Relaxed surfaces of Zr5N2 (C2/c)

Miller indices refer to the conventional cell with roughly a = 14.3 Å, b = 5.5 Å, c = 6.2 Å, beta = 104.1°. A slab's termination, or an adsorbate's site, needn't be the most stable one. Unless it was free, the lattice is the bulk crystal's, which may come from another functional.

A (100) slab (8 N and 20 Zr atoms), relaxed in PBEsol with the first 10 atoms held:
28
Lattice="5.4817 0 0 0 6.1783 0 0 0 27.4786" pbc="T T F"
Zr 5.121 1.854 11.609
Zr 0.361 4.944 11.609
Zr 2.297 2.867 13.029
Zr 3.185 5.956 13.029
Zr 0.361 0.791 14.449
Zr 5.121 3.88 14.449
N 1.397 2.662 15.111
N 4.085 5.751 15.111
Zr 3.12 1.445 15.87
Zr 2.361 4.534 15.87
Zr 3.091 2.488 7.653
Zr 2.391 5.577 7.653
N 1.37 1.277 8.169
N 4.112 4.366 8.169
Zr 5.055 0.133 8.907
Zr 0.426 3.222 8.907
Zr 2.357 1.152 10.258
Zr 3.125 4.241 10.258
N 1.379 3.057 10.951
N 4.103 6.146 10.951
Zr 0.375 2.529 17.134
Zr 5.107 5.618 17.134
N 4.122 1.296 17.894
N 1.36 4.385 17.894
Zr 2.381 0.049 18.588
Zr 3.101 3.138 18.588
Zr 5.195 1.161 19.757
Zr 0.287 4.25 19.757

A (100) slab (8 N and 20 Zr atoms), relaxed in PBEsol:
28
Lattice="5.4817 0 0 0 6.1783 0 0 0 27.6305" pbc="T T F"
Zr 0.344 2.519 7.746
Zr 5.138 5.609 7.746
N 4.129 1.299 8.237
N 1.352 4.388 8.237
Zr 2.335 0.167 8.829
Zr 3.147 3.256 8.829
Zr 5.052 1.11 10.386
Zr 0.429 4.199 10.386
Zr 2.379 2.124 11.736
Zr 3.103 5.213 11.736
N 4.12 0.905 12.426
N 1.362 3.994 12.426
Zr 5.116 2.761 13.181
Zr 0.366 5.85 13.181
Zr 3.107 0.763 14.45
Zr 2.375 3.852 14.45
N 4.103 2.619 15.205
N 1.379 5.708 15.205
Zr 0.362 1.4 15.894
Zr 5.12 4.489 15.894
Zr 3.17 2.414 17.245
Zr 2.312 5.503 17.245
Zr 5.076 0.268 18.801
Zr 0.406 3.357 18.801
N 4.093 2.225 19.394
N 1.389 5.314 19.394
Zr 2.397 1.004 19.884
Zr 3.085 4.094 19.884

A (510) slab (20 N and 50 Zr atoms), relaxed in PBEsol:
70
Lattice="6.1783 0 0 -1.7666 15.3656 0 0 0 27.4138" pbc="T T F"
Zr 0.414 3.535 8.54
N 1.377 1.619 8.579
Zr 5.641 0.53 8.685
Zr 2.149 9.681 8.693
N 3.987 10.908 8.684
Zr 2.904 12.8 8.723
Zr 1.102 6.729 8.802
N 4.748 4.235 8.934
Zr 3.343 2.703 8.962
Zr 4.137 6.17 9.043
Zr -0.936 9.125 8.989
Zr 0.766 15.2 9.019
Zr -0.29 12.048 9.056
N 2.673 14.602 9.981
N 0.911 8.48 10.061
Zr 1.135 1.834 11.01
Zr -1.586 14.025 10.978
Zr 2.066 4.856 11.053
Zr 3.855 10.941 11.062
N 3.997 6.044 11.228
Zr 2.788 7.933 11.172
N -0.413 12.129 11.249
Zr 5.242 4.197 11.262
Zr 4.205 0.974 11.418
Zr 0.764 10.237 11.41
Zr 1.487 13.303 11.352
Zr -0.302 7.264 11.502
N 0.878 3.555 12.454
N 2.645 9.739 12.524
Zr 3.859 6.017 13.502
Zr 4.538 9.13 13.548
Zr -0.657 12.289 13.467
Zr 0.323 15.306 13.522
Zr 2.773 3.033 13.56
N 3.978 1.152 13.655
N -0.455 7.229 13.759
Zr 5.843 2.364 13.912
Zr 0.751 5.349 13.854
Zr 1.434 8.441 13.892
Zr 2.414 11.457 13.946
Zr 3.397 14.617 13.866
N -0.888 14.008 14.89
N 2.646 4.827 14.96
Zr 3.826 1.118 15.912
Zr -0.681 7.407 15.996
Zr 0.993 13.509 16.004
Zr 0.27 10.444 16.061
Zr 0.736 0.449 16.242
N 5.705 2.337 16.186
Zr 4.46 4.184 16.152
N 2.17 11.617 16.165
Zr 1.458 3.525 16.361
Zr 2.389 6.547 16.404
Zr 3.343 9.722 16.435
Zr 4.08 12.806 16.351
N -0.915 9.145 17.433
N 0.846 15.267 17.352
Zr 5.565 2.211 18.371
Zr 0.991 8.547 18.395
Zr 2.047 11.699 18.357
Zr 2.693 14.621 18.425
N 4.954 4.146 18.48
Zr 0.181 5.678 18.452
Zr 2.422 1.652 18.612
Zr 4.061 7.852 18.729
Zr -1.147 10.946 18.691
N 3.948 12.839 18.729
Zr -0.392 14.065 18.72
N 2.147 6.762 18.835
Zr 3.11 4.846 18.873

A (112) slab (20 N and 50 Zr atoms), relaxed in PBEsol:
70
Lattice="7.6764 0 0 -2.4927 12.3351 0 0 0 27.4274" pbc="T T F"
N 1.515 4.896 8.462
N 1.519 0.769 8.594
N 5.144 5.791 8.626
Zr 3.013 6.196 8.59
Zr 7.006 1.129 8.65
Zr 0.828 8.626 8.675
Zr -1.186 10.974 8.725
Zr 4.903 3.59 8.776
Zr 1.814 2.92 8.929
Zr 3.764 0.591 9.033
Zr -0.38 5.49 9.027
Zr 5.519 7.967 9.01
Zr 3.382 10.383 9.066
N 5.396 1.824 9.98
N -0.691 9.294 10.05
Zr 1.33 0.746 11.003
Zr 5.017 5.703 11.039
Zr 0.936 10.541 11.026
Zr 6.919 3.102 11.074
Zr 2.923 8.064 11.118
N -0.384 5.312 11.202
N 3.202 10.283 11.244
Zr -0.185 7.55 11.338
Zr 5.977 0.167 11.371
Zr 1.863 5.103 11.358
Zr 3.883 2.499 11.5
Zr 5.415 9.947 11.475
N -0.173 1.441 12.5
N 3.427 6.324 12.469
Zr -0.617 5.252 13.437
Zr 1.451 2.672 13.48
Zr 3.055 10.168 13.479
Zr 3.443 0.216 13.638
Zr 4.965 7.582 13.599
N 3.689 2.439 13.728
N 5.288 9.799 13.699
Zr 4.012 4.656 13.829
Zr -2.142 12.022 13.789
Zr 5.922 2.069 13.948
Zr -0.15 9.565 13.947
Zr 1.918 6.985 13.991
N 1.474 10.797 14.928
N 5.55 5.914 14.959
Zr 5.094 9.739 15.927
Zr 3.562 2.291 15.953
Zr 1.486 4.688 16.089
Zr -0.562 7.134 16.069
Zr 3 12.07 16.057
N 5.776 1.954 16.184
N 1.685 6.925 16.225
Zr 6.055 4.174 16.309
Zr 0.365 1.697 16.401
Zr 3.96 6.534 16.389
Zr 2.058 9.136 16.353
Zr -0.029 11.492 16.424
N 1.992 2.943 17.378
N 3.581 10.413 17.447
Zr 5.596 1.855 18.361
Zr 3.458 4.27 18.417
Zr 1.68 6.747 18.4
Zr 5.213 11.646 18.395
Zr -0.514 9.317 18.498
Zr 2.486 1.264 18.702
Zr 4.074 8.648 18.652
Zr 0.473 3.611 18.752
Zr 5.964 6.042 18.838
N 3.834 6.447 18.801
Zr 1.971 11.108 18.777
N -0.218 11.468 18.834
N -0.214 7.341 18.966

A (11-1) slab (12 N and 30 Zr atoms), relaxed in PBEsol:
42
Lattice="7.6764 0 0 3.3791 7.5368 0 0 0 26.6838" pbc="T T F"
Zr 7.836 3.457 7.712
Zr 5.318 1.511 7.936
Zr 2.277 1.12 8.507
Zr 3.197 6.72 8.677
N 5.375 6.458 8.792
N 3.801 2.7 8.87
Zr 7.623 6.335 9.196
Zr 5.325 4.283 9.277
N 5.854 0.322 9.632
N 7.552 4.119 9.684
Zr 2.187 3.935 9.846
Zr 7.389 1.911 10.17
Zr 4.339 1.577 10.791
Zr 5.202 6.89 11.055
Zr 9.759 6.799 11.565
Zr 7.263 4.583 11.851
Zr 4.219 4.269 12.492
Zr 1.771 2.276 12.672
N 4.008 2.073 12.933
N 5.724 5.856 12.959
Zr 6.248 1.918 13.293
Zr 7.3 7.411 13.39
N 7.824 3.473 13.724
N 9.54 7.255 13.75
Zr 4.101 7.052 14.011
Zr 9.33 5.06 14.192
Zr 6.285 4.745 14.832
Zr 3.789 2.53 15.118
Zr 8.346 2.439 15.629
Zr 5.83 0.214 15.893
Zr 6.159 7.417 16.514
Zr 3.685 5.393 16.837
N 5.996 5.209 17
N 4.315 1.47 17.051
Zr 8.223 5.046 17.407
Zr 5.925 2.993 17.488
N 9.748 6.628 17.814
N 8.173 2.871 17.891
Zr 2.675 2.608 18.007
Zr 7.892 0.672 18.177
Zr 4.851 0.281 18.748
Zr 5.712 5.872 18.972

A (110) slab (12 N and 30 Zr atoms), relaxed in PBEsol:
42
Lattice="6.1783 0 0 -1.7666 7.4703 0 0 0 29.4721" pbc="T T F"
Zr -0.295 7.252 7.648
Zr 0.303 3.099 7.729
N 0.246 5.228 7.665
Zr 3.24 2.489 8.573
Zr 2.102 5.436 8.691
N 1.293 1.517 8.996
Zr -1.083 5.015 9.503
Zr 5.545 0.552 9.747
N 3.122 4.06 10.104
Zr 2.502 0.242 10.521
Zr 1.18 3.044 10.741
Zr 4.261 2.733 11.546
N 4.426 0.468 11.68
Zr 2.888 5.682 11.684
N -0.004 3.047 12.679
Zr -0.211 5.292 12.658
Zr 0.142 0.79 12.834
Zr 3.233 0.48 13.599
Zr 1.911 3.274 13.836
N -0.432 6.914 14.205
Zr 5.001 2.991 14.603
Zr 3.823 5.916 14.869
N 3.077 1.993 15.267
Zr 0.734 5.633 15.636
Zr 1.178 0.956 15.873
Zr 4.27 0.646 16.638
Zr 2.856 3.614 16.814
N 2.649 5.86 16.794
N -0.014 0.969 17.793
Zr -0.243 3.225 17.788
Zr 4.562 6.174 17.926
Zr 1.466 5.863 18.731
Zr 1.909 1.194 18.951
N -0.477 4.847 19.368
Zr 5.045 0.884 19.725
Zr 3.729 3.892 19.969
N 1.352 7.39 20.476
Zr 0.543 3.47 20.781
Zr -0.595 6.418 20.899
Zr 2.342 5.808 21.743
Zr 2.94 1.655 21.824
N 2.399 3.679 21.807

A (301) slab (28 N and 70 Zr atoms), relaxed in PBEsol:
98
Lattice="5.4817 0 0 0 26.0802 0 0 0 25.068" pbc="T T F"
Zr 0.145 6.628 7.596
Zr 2.596 19.668 7.596
N 4.227 0.03 7.729
Zr 0.238 1.467 7.71
Zr 0.15 11.802 7.689
N 3.995 13.07 7.729
Zr 2.503 14.507 7.71
Zr 2.591 24.842 7.689
Zr 2.479 3.848 7.789
N 3.981 7.755 7.812
Zr 2.366 9.101 7.755
Zr 0.262 16.888 7.789
N 4.242 20.795 7.812
Zr 0.375 22.141 7.755
N 1.315 10.476 9.099
N 1.425 23.516 9.099
N 1.371 2.666 9.206
Zr 5.006 9.161 9.164
N 1.37 15.707 9.206
Zr 3.216 22.201 9.164
Zr 3.109 1.226 9.285
Zr 5.09 4.087 9.33
Zr 3.027 6.457 9.28
Zr 3.036 11.872 9.275
Zr 5.114 14.266 9.285
Zr 3.133 17.127 9.33
Zr 5.196 19.497 9.28
Zr 5.186 24.912 9.275
Zr 0.284 11.687 10.759
Zr 2.457 24.727 10.759
N 4.199 0.019 10.901
Zr 0.416 1.465 10.893
Zr 2.377 3.827 10.906
N 4.063 5.268 10.928
Zr 2.227 9.195 10.881
N 4.023 13.059 10.901
Zr 2.325 14.505 10.893
Zr 0.364 16.867 10.906
N 4.159 18.309 10.928
Zr 0.514 22.235 10.881
Zr 0.303 6.669 10.966
Zr 2.438 19.709 10.966
Zr 3.156 1.266 12.46
Zr 5.127 4.076 12.538
Zr 3.095 6.469 12.53
N 1.365 7.905 12.514
Zr 3.106 11.792 12.534
Zr 5.067 14.306 12.46
Zr 3.095 17.116 12.538
Zr 5.127 19.509 12.53
N 1.376 20.945 12.514
Zr 5.117 24.832 12.534
N 1.376 2.639 12.554
Zr 5.067 9.279 12.608
N 1.365 15.679 12.554
Zr 3.156 22.319 12.608
Zr 2.438 3.876 14.102
N 4.159 5.276 14.14
Zr 0.303 16.916 14.102
N 4.063 18.316 14.14
Zr 0.514 1.35 14.186
Zr 0.364 6.718 14.162
Zr 2.325 9.08 14.175
N 4.023 10.526 14.167
Zr 2.227 14.39 14.186
Zr 2.377 19.758 14.162
Zr 0.416 22.12 14.175
N 4.199 23.566 14.167
Zr 0.284 11.898 14.309
Zr 2.457 24.938 14.309
Zr 3.133 6.458 15.738
Zr 5.09 19.498 15.738
Zr 5.196 4.087 15.788
Zr 5.114 9.319 15.783
Zr 3.036 11.713 15.792
Zr 3.027 17.128 15.788
Zr 3.109 22.359 15.783
Zr 5.186 24.753 15.792
Zr 3.216 1.384 15.904
N 1.37 7.878 15.862
Zr 5.006 14.424 15.904
N 1.371 20.918 15.862
N 1.425 0.069 15.969
N 1.315 13.109 15.969
Zr 0.375 1.444 17.313
N 4.242 2.79 17.256
Zr 0.262 6.697 17.279
N 3.995 10.515 17.339
Zr 2.366 14.484 17.313
N 3.981 15.83 17.256
Zr 2.479 19.737 17.279
N 4.227 23.555 17.339
Zr 2.503 9.078 17.358
Zr 0.15 11.783 17.379
Zr 0.238 22.118 17.358
Zr 2.591 24.823 17.379
Zr 2.596 3.917 17.472
Zr 0.145 16.957 17.472

A (001) slab (8 N and 20 Zr atoms), relaxed in PBEsol:
28
Lattice="5.4817 0 0 2.7409 7.1704 0 0 0 26.6448" pbc="T T F"
Zr 3.16 1.512 7.978
Zr 2.4 4.414 8.37
N 1.374 2.466 8.55
Zr 0.623 0.353 8.945
N 4.102 5.43 9.158
Zr 5.052 3.388 9.501
Zr 5.932 6.322 10.02
Zr 2.321 2.291 10.679
Zr 3.143 5.212 11.221
N 4.145 3.205 11.546
Zr 4.956 1.114 11.796
N 6.846 6.217 12.11
Zr 5.893 4.205 12.505
Zr 5.074 7.166 13.059
Zr 3.149 3.048 13.586
Zr 2.329 6.009 14.14
N 6.858 3.998 14.534
Zr 6.007 1.931 14.849
N 4.077 7.01 15.098
Zr 5.079 5.003 15.424
Zr 3.16 0.753 15.965
Zr 2.291 3.892 16.625
Zr 3.171 6.826 17.144
N 4.121 4.784 17.486
Zr 4.858 2.691 17.7
N 4.108 0.578 18.095
Zr 5.822 5.801 18.274
Zr 2.322 1.532 18.667

A (21-1) slab (24 N and 60 Zr atoms), relaxed in PBEsol:
84
Lattice="8.2596 0 0 -1.6595 15.082 0 0 0 25.1374" pbc="T T F"
N 1.041 0.424 7.691
Zr 1.398 5.717 7.721
Zr 2.682 8.712 7.733
Zr 4.037 11.847 7.742
N 6.274 12.564 7.713
Zr 5.481 14.713 7.713
Zr 0.241 2.495 7.777
N 5.167 0.508 7.973
Zr 3.12 1.238 8.05
Zr 0.014 13.454 7.994
N 2.041 12.541 8.105
Zr 4.365 4.481 8.241
Zr 6.849 10.501 8.219
Zr 5.613 7.394 8.255
Zr 5.875 1.946 9.412
Zr 2.848 14.079 9.405
Zr 7.286 5.026 9.47
Zr 0.271 7.968 9.517
Zr 1.516 10.982 9.46
N 6.469 8.826 9.631
N 5.184 5.851 9.702
N 1.092 5.837 9.796
N 2.317 8.855 9.793
Zr 4.411 9.691 9.946
Zr 1.887 3.676 10.01
Zr 3.116 6.718 10.025
Zr 5.96 12.82 10.039
Zr 0.708 0.61 10.058
Zr 4.806 4.252 11.262
Zr 5.956 7.288 11.269
Zr -1.058 10.222 11.282
Zr 3.503 1.228 11.415
Zr 0.508 13.399 11.477
N 1.459 2.094 11.579
N 5.545 2.146 11.64
N 2.604 14.192 11.644
N 6.687 14.177 11.651
Zr 6.313 0.013 11.83
Zr 7.643 2.924 11.808
Zr 0.767 6.034 11.944
Zr 3.328 12.061 11.939
Zr 2.061 8.984 11.975
Zr 0.89 0.568 13.162
Zr 2.183 3.518 13.193
Zr 6.222 12.574 13.198
Zr 3.567 6.629 13.33
Zr 4.897 9.539 13.308
N 5.665 7.406 13.497
N 6.946 10.443 13.494
N 2.863 10.457 13.486
N 1.491 7.458 13.559
Zr -0.553 8.324 13.722
Zr 0.783 11.236 13.66
Zr 5.253 2.264 13.868
Zr 6.404 5.3 13.875
Zr 2.349 14.412 13.855
Zr -0.166 2.834 15.112
Zr 1.063 5.877 15.127
Zr 2.242 8.943 15.079
Zr 3.59 11.815 15.098
Zr 5.139 14.943 15.191
N 0.633 0.698 15.344
N 1.858 3.715 15.342
N 6.025 3.701 15.436
N 4.741 0.727 15.507
Zr 2.679 1.585 15.621
Zr 3.923 4.527 15.668
Zr 5.335 7.607 15.725
Zr 6.703 10.556 15.733
Zr -0.226 13.653 15.678
Zr 5.597 2.158 16.882
Zr 6.844 5.072 16.896
Zr 2.702 14.134 16.918
N -0.75 12.094 17.033
Zr -0.17 8.314 17.088
Zr 1.276 11.181 17.143
N 6.042 9.045 17.164
Zr 0.268 0.84 17.405
Zr 1.552 3.835 17.416
Zr 2.709 7.057 17.36
N 1.909 9.129 17.447
Zr 4.069 9.921 17.424
N 3.276 12.071 17.425
Zr 5.513 12.788 17.396

A (310) slab (12 N and 30 Zr atoms), relaxed in PBEsol:
42
Lattice="6.1783 0 0 -1.7666 10.7659 0 0 0 25.3047" pbc="T T F"
Zr 4.64 8.875 7.645
N -0.499 6.944 8.013
Zr 1.401 8.01 8.107
Zr 3.828 5.79 8.253
N 0.112 0.047 8.524
Zr 0.743 5.196 8.71
Zr 2.861 2.84 9.019
Zr -0.205 2.038 9.364
Zr 0.146 10.437 9.563
N 2.643 4.818 9.851
Zr 3.175 9.879 9.983
N 1.31 8.651 10.193
Zr -0.605 7.477 10.312
Zr 2.49 6.848 10.795
Zr 4.562 4.535 11.028
N -0.416 2.712 11.527
Zr 1.451 3.946 11.549
Zr 3.861 1.534 11.664
N 4.383 6.607 11.984
Zr 0.786 0.934 12.178
Zr 1.124 9.315 12.339
Zr 4.167 8.628 12.966
Zr 0.092 6.243 13.127
N 2.674 0.57 13.321
Zr 3.196 5.643 13.641
Zr 5.606 3.232 13.755
N 1.295 4.465 13.777
Zr 2.495 2.642 14.277
Zr 4.567 0.329 14.51
Zr -0.283 10.466 14.993
N 3.981 9.292 15.112
Zr 2.115 8.064 15.321
N 4.414 2.359 15.453
Zr -1.034 7.507 15.741
Zr 1.084 5.14 15.94
Zr 4.196 4.337 16.286
Zr 0.136 1.981 16.594
N 0.767 7.13 16.781
Zr 3.229 1.387 17.052
Zr 3.889 9.933 17.197
N 1.378 0.234 17.292
Zr 0.65 9.068 17.659

A (71-1) slab (24 N and 60 Zr atoms), relaxed in PBEsol:
84
Lattice="8.2596 0 0 2.4644 14.899 0 0 0 25.4226" pbc="T T F"
Zr 2.156 3.258 7.623
Zr 7.909 9.27 7.634
Zr 3.635 0.665 7.732
Zr 1.158 6.599 7.813
Zr 7.084 12.295 7.817
N 4.335 2.673 7.868
N 1.871 8.616 7.896
N 8.507 2.552 8.082
N 6.016 8.561 8.115
Zr 6.448 1.999 8.188
Zr 4.964 4.674 8.321
Zr 2.416 10.712 8.273
Zr 3.958 7.866 8.408
Zr 9.66 13.735 8.471
Zr 8.072 4.216 9.42
Zr 4.387 12.96 9.393
Zr 0.969 1.112 9.537
Zr 6.769 7.101 9.494
Zr 5.66 10.135 9.593
N 4.723 6.307 9.798
N 2.294 12.238 9.829
N 8.839 6.302 9.858
N 6.442 12.2 9.875
Zr 2.663 5.507 10.109
Zr 3.786 2.425 10.18
Zr 9.56 8.426 10.168
Zr 7.169 14.294 10.157
Zr 8.504 11.437 10.341
Zr 6.625 1.66 11.331
Zr 3.078 10.711 11.315
Zr 5.503 4.823 11.411
Zr 4.409 7.821 11.439
Zr 10.414 13.723 11.503
N 0.429 0.927 11.729
N 4.54 0.983 11.741
N 5.124 9.927 11.801
N 9.307 9.893 11.81
Zr 8.437 6.033 12.033
Zr 5.865 12.03 12.022
Zr 1.14 3.034 12.052
Zr 7.206 9.158 12.141
Zr 2.476 0.188 12.208
Zr 7.75 14.32 13.215
Zr 3.02 5.351 13.281
Zr 4.361 2.479 13.401
Zr 1.79 8.475 13.389
Zr 9.086 11.474 13.371
N 0.92 4.615 13.613
N 5.103 4.581 13.622
N 5.687 13.525 13.681
N 9.798 13.582 13.694
Zr 8.072 0.785 13.92
Zr 5.818 6.687 13.983
Zr 4.724 9.685 14.012
Zr 7.149 3.798 14.107
Zr 3.601 12.848 14.091
Zr 1.722 3.071 15.082
Zr 6.441 12.084 15.243
Zr 3.058 0.214 15.265
Zr 8.926 6.083 15.255
Zr 7.564 9.001 15.314
N 3.784 2.309 15.548
N 7.932 2.271 15.594
N 1.387 8.206 15.565
N 5.504 8.202 15.624
Zr 4.566 4.374 15.83
Zr 3.458 7.407 15.928
Zr 9.258 13.396 15.886
Zr 5.839 1.549 16.03
Zr 2.154 10.292 16.002
Zr 0.566 0.773 16.952
Zr 6.269 6.642 17.014
Zr 7.81 3.796 17.15
Zr 5.263 9.834 17.102
Zr 3.779 12.509 17.235
N 4.211 5.948 17.308
N 9.979 11.957 17.34
N 8.356 5.892 17.526
Zr 3.142 2.213 17.606
Zr 9.069 7.909 17.61
N 5.892 11.835 17.554
Zr 6.591 13.843 17.691
Zr 2.317 5.238 17.789
Zr 8.071 11.25 17.799

A (31-1) slab (16 N and 40 Zr atoms), relaxed in PBEsol:
56
Lattice="8.2596 0 0 1.481 8.5484 0 0 0 28.0285" pbc="T T F"
Zr 8.435 1.571 7.688
Zr 8.667 7.299 8.222
Zr 4.13 5.296 8.287
N 4.977 3.332 8.624
N 0.852 3.295 8.68
Zr 7.033 4.1 8.679
Zr 2.925 2.47 8.825
N 3.778 0.452 9.328
Zr 5.744 1.337 9.29
Zr 3.246 8.216 9.334
N 7.865 0.413 9.398
Zr 1.534 5.056 9.834
Zr 6.029 6.924 10.044
Zr 8.549 2.143 10.602
Zr 4.783 3.943 10.872
Zr 8.872 7.761 11.21
Zr 3.492 1.108 11.487
Zr 3.457 6.53 11.939
Zr 7.577 4.833 12.049
N 5.544 5.721 11.976
N 1.369 5.752 11.988
Zr 2.141 3.713 12.647
Zr 6.277 1.984 12.695
N 4.196 2.811 12.74
N 8.364 2.802 12.706
Zr 6.227 7.441 13.217
Zr 0.864 0.785 13.445
Zr 4.942 4.587 13.883
Zr 1.161 6.349 14.145
Zr 3.758 1.603 14.584
Zr 8.135 3.495 14.812
Zr 6.604 0.404 15.334
N 1.907 8.126 15.289
N 5.998 8.135 15.322
Zr 3.961 7.223 15.382
N 4.734 5.184 16.04
Zr 6.785 6.103 15.979
Zr 2.646 4.407 16.089
N 8.818 5.215 16.053
Zr 1.13 1.28 16.541
Zr 5.491 3.175 16.819
Zr 1.319 6.993 17.157
Zr 4.332 0.244 17.426
Zr 8.333 4.012 17.984
Zr 4.569 5.88 18.195
N 5.016 1.975 18.63
Zr 7.137 1.051 18.739
N 0.843 1.936 18.701
Zr 2.856 2.72 18.694
Zr 3.178 8.467 19.203
Zr 7.329 6.836 19.349
N 5.25 7.642 19.348
N 9.385 7.604 19.404
Zr 1.972 5.64 19.742
Zr 5.695 3.637 19.807
Zr 4.447 0.816 20.341

A (331) slab (28 N and 70 Zr atoms), relaxed in PBEsol:
98
Lattice="7.6764 0 0 2.3082 19.1903 0 0 0 24.8462" pbc="T T F"
Zr 2.391 9.849 7.615
Zr 3.266 2.551 7.65
Zr 6.685 6.145 7.743
Zr 2.312 6.576 7.728
Zr 6.042 10.621 7.658
Zr 5.987 13.947 7.726
Zr 1.818 14.44 7.712
Zr 9.745 17.881 7.687
N 6.918 0.699 7.846
Zr 6.41 2.749 7.761
N 2.738 4.52 7.827
N 8.033 10.235 7.768
N 3.869 14.072 7.834
Zr 5.233 18.107 7.762
N 2.419 8.329 9.093
N 7.748 14.142 9.076
Zr 5.269 0.309 9.221
Zr 0.876 1.035 9.25
Zr 1.102 4.157 9.227
N 6.602 4.523 9.162
Zr 4.393 4.877 9.21
Zr 4.721 8.075 9.241
Zr 8.309 11.978 9.174
Zr 3.68 12.412 9.164
Zr 4.05 15.788 9.211
N 3.587 18.015 9.198
Zr 7.842 8.644 9.253
Zr 7.271 16.37 9.267
Zr 2.623 9.961 10.721
N 1.014 2.625 10.826
Zr 6.451 2.99 10.848
Zr 6.835 6.152 10.81
Zr 2.234 6.846 10.822
N 6.29 8.318 10.836
N 2.144 12.172 10.812
Zr 6.231 13.713 10.795
Zr 9.688 17.591 10.828
Zr 5.218 18.237 10.784
Zr 3.248 2.314 10.881
Zr 5.824 10.519 10.879
Zr 9.267 14.37 10.869
N 7.439 17.951 10.861
Zr 3.781 12.477 12.33
Zr 5.412 0.406 12.396
Zr 0.807 1.068 12.433
N 4.862 2.584 12.416
Zr 1.216 4.239 12.356
N 8.381 6.422 12.43
Zr 4.759 7.938 12.413
Zr 8.242 11.786 12.389
N 6.019 12.169 12.425
N 9.532 16.028 12.421
Zr 4.35 4.768 12.49
Zr 7.831 8.601 12.45
Zr 4.094 15.719 12.516
Zr 7.309 16.411 12.457
N 6.952 0.688 14.01
Zr 3.332 2.161 14.024
Zr 6.408 2.855 14.036
Zr 6.792 6.016 13.998
N 4.553 6.381 14.02
Zr 2.318 6.692 13.965
N 8.112 10.246 13.985
Zr 5.863 10.606 14.018
Zr 6.284 13.827 13.977
N 5.73 16.024 14.034
Zr 9.727 17.678 13.967
Zr 2.657 9.96 14.062
Zr 9.32 14.484 14.051
Zr 5.252 18.236 14.125
Zr 5.401 0.362 15.594
Zr 0.845 0.931 15.605
Zr 1.173 4.13 15.636
Zr 4.465 4.85 15.619
Zr 4.69 7.971 15.597
Zr 7.973 8.697 15.626
N 4.287 10.182 15.649
Zr 8.28 11.827 15.579
Zr 3.825 12.408 15.635
N 6.641 4.483 15.684
Zr 4.195 15.785 15.682
Zr 7.242 16.218 15.672
N 3.147 0.678 15.753
N 7.803 14.055 15.77
N 2.829 4.487 17.02
N 6.325 8.308 17
N 4.006 14.124 17.013
Zr 3.254 2.43 17.118
Zr 6.557 2.861 17.103
Zr 6.833 6.257 17.085
Zr 2.642 10.09 17.084
Zr 6.057 13.757 17.134
Zr 1.888 14.249 17.12
N 7.518 17.962 17.079
Zr 2.301 6.456 17.196
Zr 5.806 10.316 17.159
Zr 9.509 17.576 17.188
Zr 5.484 18.348 17.231

A (010) slab (16 N and 40 Zr atoms), relaxed in PBEsol:
56
Lattice="6.1783 0 0 2.6452 13.8987 0 0 0 26.0161" pbc="T T F"
Zr 5.298 1.466 8.398
Zr 1.074 4.354 8.412
Zr 4.66 9.545 8.412
Zr 6.615 12.433 8.398
N 0.875 2.367 8.668
Zr 2.867 6.949 8.734
N 4.86 11.532 8.668
Zr 2.49 1.34 9.407
Zr 4.144 4.135 9.39
Zr 7.768 9.764 9.39
Zr 3.244 12.559 9.407
Zr 5.956 6.949 9.461
N 4.424 2.073 10.248
N 6.146 4.834 10.174
N 5.767 9.065 10.174
N 7.489 11.826 10.248
Zr 4.634 0 11.143
Zr 6.41 2.754 11.065
Zr 5.503 11.145 11.065
Zr 1.906 5.489 11.231
Zr 3.829 8.409 11.231
Zr 4.98 5.475 12.027
Zr 6.933 8.423 12.027
Zr 3.305 2.804 12.106
Zr 2.429 11.095 12.106
Zr 1.545 0 12.173
N 1.328 2.106 12.944
N 4.406 11.792 12.944
N 3.083 4.843 13.072
N 2.651 9.056 13.072
Zr 2.867 6.949 13.843
Zr 1.106 4.145 13.91
Zr 4.628 9.753 13.91
Zr 5.61 1.474 13.989
Zr 6.302 12.425 13.989
Zr 2.506 1.46 14.785
Zr 3.228 12.439 14.785
Zr 5.956 6.949 14.873
Zr 4.18 4.196 14.951
Zr 7.733 9.703 14.951
N 4.444 2.116 15.842
N 6.166 4.877 15.768
N 5.747 9.022 15.768
N 7.468 11.783 15.842
Zr 4.634 0 16.555
Zr 6.446 2.814 16.626
Zr 1.922 5.609 16.609
Zr 3.813 8.289 16.609
Zr 5.467 11.084 16.626
Zr 1.545 0 17.282
N 3.537 4.582 17.348
N 2.197 9.316 17.348
Zr 3.338 2.595 17.604
Zr 5.292 5.483 17.618
Zr 6.62 8.415 17.618
Zr 2.397 11.303 17.604

A (111) slab (12 N and 30 Zr atoms), relaxed in PBEsol:
42
Lattice="7.6764 0 0 -0.5354 8.2422 0 0 0 25.4921" pbc="T T F"
Zr 0.837 4.198 7.621
Zr 5.217 3.815 7.808
N 0.968 6.299 8.135
Zr 6.451 6.598 8.265
N 1.323 2.348 8.5
Zr 3.188 6.099 8.508
Zr 1.694 0.261 8.861
Zr 4.881 0.751 9.107
N 5.143 2.899 9.749
Zr 2.898 3.201 9.664
N 4.839 6.978 9.767
Zr 7.318 2.486 9.88
Zr 0.806 5.686 10.41
Zr 5.42 4.986 10.624
Zr 6.411 7.865 11.149
Zr 3.33 7.206 11.442
Zr 5.022 2.105 11.878
N 7.269 1.698 11.953
N 6.97 5.864 12.048
Zr 1.832 1.399 12.094
Zr -0.175 3.793 12.73
Zr 2.898 4.353 12.762
N 3.429 2.282 13.444
Zr 0.89 6.747 13.398
N 3.13 6.448 13.54
Zr 5.377 6.041 13.614
Zr 7.069 0.94 14.05
Zr 3.988 0.281 14.343
Zr 4.979 3.16 14.868
Zr 1.917 2.46 15.082
Zr 3.081 5.66 15.612
N 5.56 1.168 15.725
N 5.256 5.247 15.743
Zr -0.175 4.945 15.828
Zr 5.518 7.395 16.385
Zr 1.028 7.885 16.631
Zr 7.211 2.047 16.984
N 1.4 5.798 16.992
Zr 3.948 1.547 17.227
N 1.755 1.847 17.357
Zr 5.182 4.331 17.684
Zr 1.885 3.948 17.871
